Relaxed structures from a DFT study of Si on C's site in SiC (P63mc); 4H polytype, on the C site with 4 Si at 1.89 Å

They can include metastable forms, forms that only their symmetry keeps from distorting, and reference structures, such as a clean host or a free molecule. Many lattices were held, and may come from another functional. Learned potentials proposed many of the starting structures, and made any amorphous part.

A supercell with the defect (79 C and 81 Si atoms), relaxed in r2SCAN:
160
Lattice="-6.1558 10.6622 0 7.6948 -2.6655 -10.0772 -12.3116 -5.3311 0" pbc="T T T"
Si -0.001 -5.331 -10.072
Si -4.617 -2.666 -10.076
Si -6.155 0 -10.075
Si -3.078 -0.002 -10.076
Si 1.543 2.669 -10.075
C -6.192 -5.273 -8.189
C -3.037 -5.264 -8.185
C -7.697 -2.666 -8.193
C -4.619 -2.661 -8.188
C 1.509 -2.663 -8.193
C 4.537 -2.666 -8.192
C -1.532 -2.638 -8.192
C -9.2 -0.059 -8.188
C -6.15 -0.001 -8.186
C -3.078 -0.005 -8.189
C 0.005 0.009 -8.193
C 3.077 0 -8.189
C -1.543 2.639 -8.193
Si -10.774 2.666 -8.21
C -7.616 2.669 -8.184
C -4.587 2.665 -8.19
C 1.542 2.668 -8.188
C -6.156 5.333 -8.185
C -3.086 5.327 -8.189
C -0.04 5.264 -8.191
Si -6.177 -3.527 -7.558
Si -3.057 -3.512 -7.56
Si -0.014 -3.55 -7.56
Si -7.68 -0.918 -7.558
Si -4.615 -0.89 -7.561
Si -1.532 -0.874 -7.562
Si 1.535 -0.887 -7.564
Si 4.613 -0.889 -7.551
Si -6.107 1.779 -7.557
Si -3.07 1.765 -7.56
Si 0.005 1.778 -7.563
Si 3.078 1.777 -7.561
Si -4.619 4.44 -7.558
Si -1.563 4.401 -7.563
Si 1.538 4.442 -7.551
Si -3.128 7.109 -7.562
Si -4.616 -5.982 -7.47
Si -9.027 1.662 -7.47
Si -7.69 4.447 -7.545
Si -0.212 6.987 -7.473
C -7.689 -6.224 -5.658
C -9.233 -3.553 -5.666
C -6.162 -3.548 -5.659
C -3.079 -3.545 -5.666
C -10.774 -0.878 -5.657
C -7.693 -0.893 -5.659
C -4.62 -0.89 -5.669
C -1.538 -0.884 -5.669
C 1.539 -0.888 -5.67
C -6.145 1.777 -5.659
C -3.077 1.774 -5.667
C 0.002 1.781 -5.669
C -7.699 4.442 -5.65
C -4.62 4.442 -5.662
C -1.546 4.437 -5.668
C -6.162 7.109 -5.666
C -3.088 7.106 -5.668
C -12.353 1.755 -5.601
C -9.194 1.757 -5.599
C -10.773 4.489 -5.599
Si -3.083 -0.003 -5.051
Si -10.773 2.666 -5.054
Si -6.165 -5.316 -5.01
Si -7.696 -2.665 -5.033
Si -4.619 -2.663 -5.039
Si -1.543 -2.662 -5.048
Si -9.225 -0.013 -5.01
Si -6.154 -0.001 -5.038
Si 0.002 0.004 -5.049
Si 3.083 -0.002 -5.05
Si -7.674 2.668 -5.009
Si -4.61 2.665 -5.037
Si -1.54 2.666 -5.049
Si 1.54 2.673 -5.049
Si -9.224 5.349 -5.011
Si -6.156 5.332 -5.038
Si -3.081 5.33 -5.041
Si -0.011 5.316 -5.013
Si -4.619 7.996 -5.05
Si -1.559 7.996 -5.012
C -9.224 -5.335 -3.168
C -10.771 -2.654 -3.167
C -4.62 -2.667 -3.15
C -6.159 -0.001 -3.15
C -3.091 -0.006 -3.171
C 0 0 -3.159
C -10.773 2.665 -3.156
C -1.539 2.675 -3.169
C -3.076 5.331 -3.152
C -7.704 7.991 -3.169
C -4.609 7.991 -3.169
C -7.697 -2.667 -3.145
C -12.314 -0.009 -3.133
C -9.233 -0.006 -3.132
C -13.859 2.668 -3.132
C -7.684 2.67 -3.131
C -4.614 2.666 -3.15
C -12.317 5.335 -3.131
C -9.227 5.335 -3.133
C -6.153 5.333 -3.149
Si -10.747 -4.428 -2.564
Si -1.565 0.901 -2.567
Si -6.156 8.857 -2.565
Si -7.695 -4.442 -2.511
Si -12.311 -1.784 -2.518
Si -9.232 -1.779 -2.511
Si -6.157 -1.778 -2.517
Si -3.079 -1.778 -2.527
Si -13.852 0.887 -2.512
Si -10.773 0.888 -2.516
Si -7.693 0.889 -2.513
Si -4.62 0.888 -2.523
Si -15.394 3.557 -2.518
Si -12.311 3.553 -2.515
Si -9.233 3.553 -2.517
Si -6.148 3.558 -2.51
Si -3.076 3.555 -2.522
Si -10.771 6.221 -2.512
Si -7.69 6.219 -2.514
Si -4.613 6.219 -2.522
C -10.731 -4.419 -0.692
C -1.58 0.91 -0.696
C -6.155 8.839 -0.694
C -12.31 -1.781 -0.623
C -9.231 -1.774 -0.619
C -6.157 -1.777 -0.623
C -13.851 0.888 -0.62
C -10.774 0.888 -0.623
C -7.694 0.892 -0.624
C -4.623 0.888 -0.628
C -15.391 3.557 -0.622
C -12.31 3.553 -0.621
C -9.234 3.55 -0.625
C -6.15 3.558 -0.619
C -3.077 3.556 -0.628
C -13.846 6.22 -0.619
C -10.768 6.22 -0.622
C -7.693 6.216 -0.623
C -4.613 6.219 -0.629
C -9.234 8.884 -0.629
Si 0 0 -0.28
Si -10.769 -2.661 -0.001
Si -9.232 0.006 -0.001
Si -6.162 0 -0.002
Si -3.086 -0.002 -0.008
Si -7.692 2.668 -0.002
Si -4.614 2.665 0
Si -1.54 2.668 -0.005
Si -15.383 5.331 0
Si -12.305 5.331 0.001
Si -9.233 5.325 -0.002
Si -3.078 5.33 -0.002
Si -10.775 7.996 0
Si -7.7 7.992 -0.007
Si -4.613 7.994 -0.005
